Relaxed surfaces of Mg8TiHg7 (I4/mmm)

Miller indices refer to the conventional cell with roughly a = 9.5 Å, c = 7.3 Å. A slab's termination, or an adsorbate's site, needn't be the most stable one. Unless it was free, the lattice is the bulk crystal's, which may come from another functional.

A (111) slab (28 Hg, 32 Mg and 4 Ti atoms), relaxed in RPBE:
64
Lattice="12.2862 0 0 4.7396 11.3352 0 0 0 22.9409" pbc="T T F"
Hg 9.963 2.394 7.28
Hg 7.792 5.187 7.333
Hg 13.861 5.713 7.325
Hg 6.052 8.269 7.28
Hg 10.618 10.585 7.325
Hg 3.793 2.525 7.367
Mg 6.716 2.374 7.649
Mg 13.105 2.648 7.579
Mg 4.781 5.28 7.649
Mg 15.385 8.289 7.588
Mg 13.582 10.997 7.588
Mg 7.499 11.069 7.579
Mg 10.939 5.203 7.68
Mg 9.02 8.086 7.68
Ti 12.199 8.122 7.912
Hg 16.752 11.153 8.003
Mg 4.567 1.11 10.016
Mg 2.785 3.785 10.016
Mg 8.934 3.864 10.04
Mg 7.011 6.752 10.04
Hg 13.887 9.246 10.044
Hg 7.54 1.026 10.115
Hg 3.855 6.561 10.115
Hg 10.085 6.714 10.076
Ti 1.393 0.928 10.224
Hg 12.026 3.423 10.186
Hg 7.797 9.774 10.186
Mg 13.014 6.367 10.302
Mg 10.895 9.551 10.302
Mg 10.489 0.828 10.41
Mg 4.81 9.358 10.41
Hg 5.947 3.959 10.468
Hg 3.003 2 12.474
Mg 10.746 5.131 12.531
Mg 8.88 7.935 12.531
Mg 15.081 7.744 12.64
Mg 12.963 10.926 12.64
Ti 7.556 5.03 12.719
Hg 9.211 2.536 12.756
Hg 13.696 4.933 12.828
Hg 5.893 7.52 12.756
Hg 9.835 10.733 12.828
Mg 12.303 2.095 12.902
Mg 6.165 2.173 12.926
Mg 4.383 4.849 12.926
Hg 12.088 8.048 12.899
Mg 6.679 10.542 12.902
Hg 15.893 10.581 12.864
Hg 9.224 6.141 14.939
Ti 13.775 9.171 15.032
Mg 4.169 0.679 15.294
Mg 10.297 0.755 15.262
Mg 2.234 3.584 15.294
Mg 4.669 9.208 15.262
Mg 8.131 3.31 15.364
Mg 6.19 6.225 15.364
Mg 12.393 6.296 15.355
Mg 10.59 9.005 15.355
Hg 7.375 0.245 15.617
Hg 1.158 0.771 15.609
Hg 5.157 3.434 15.574
Hg 3.071 6.709 15.617
Hg 11.272 3.564 15.663
Hg 7.637 9.025 15.663

A (111) slab with H added as an adsorbate (1 H, 28 Hg, 32 Mg and 4 Ti atoms, net moment 0.4 μB), relaxed in RPBE with the first 32 atoms held:
65
Lattice="12.2862 0 0 4.7396 11.3352 0 0 0 22.9409" pbc="T T F"
Hg 9.963 2.394 6.03
Hg 6.052 8.269 6.03
Hg 3.793 2.525 6.117
Hg 7.792 5.187 6.083
Hg 13.861 5.713 6.075
Hg 10.618 10.585 6.075
Mg 13.105 2.648 6.329
Mg 15.385 8.289 6.338
Mg 13.582 10.997 6.338
Mg 7.499 11.069 6.329
Mg 6.716 2.374 6.399
Mg 10.939 5.203 6.43
Mg 4.781 5.28 6.399
Mg 9.02 8.086 6.43
Ti 12.199 8.122 6.662
Hg 16.752 11.153 6.753
Mg 4.567 1.11 8.766
Mg 2.785 3.785 8.766
Mg 8.934 3.864 8.79
Hg 10.085 6.714 8.826
Mg 7.011 6.752 8.79
Hg 13.887 9.246 8.794
Hg 7.54 1.026 8.865
Hg 12.026 3.423 8.936
Hg 3.855 6.561 8.865
Hg 7.797 9.774 8.936
Ti 1.393 0.928 8.974
Mg 13.014 6.367 9.052
Mg 10.895 9.551 9.052
Mg 10.489 0.828 9.16
Hg 5.947 3.959 9.218
Mg 4.81 9.358 9.16
Hg 3.008 2.003 11.232
Mg 10.748 5.145 11.287
Mg 8.893 7.932 11.287
Mg 15.087 7.81 11.401
Mg 13.025 10.907 11.401
Hg 9.22 2.545 11.492
Ti 7.565 5.036 11.464
Hg 5.905 7.524 11.492
Hg 13.698 4.956 11.577
Hg 15.988 10.644 11.552
Hg 9.856 10.726 11.577
Mg 12.314 2.135 11.661
Mg 6.175 2.17 11.672
Mg 4.384 4.86 11.672
Hg 12.11 8.062 11.693
Mg 6.72 10.537 11.661
Hg 9.23 6.145 13.707
Ti 13.807 9.192 13.86
Mg 4.17 0.675 14.044
Mg 10.255 0.709 13.968
Mg 2.232 3.587 14.044
Mg 4.61 9.188 13.968
Mg 8.146 3.316 14.1
Mg 6.202 6.237 14.1
Mg 12.362 6.279 14.128
Mg 10.562 8.983 14.128
Hg 7.309 0.25 14.316
Hg 1.166 0.776 14.277
Hg 5.16 3.436 14.3
Hg 3.051 6.647 14.316
Hg 11.274 3.516 14.466
Hg 7.593 9.045 14.466
H 15.193 10.115 14.783
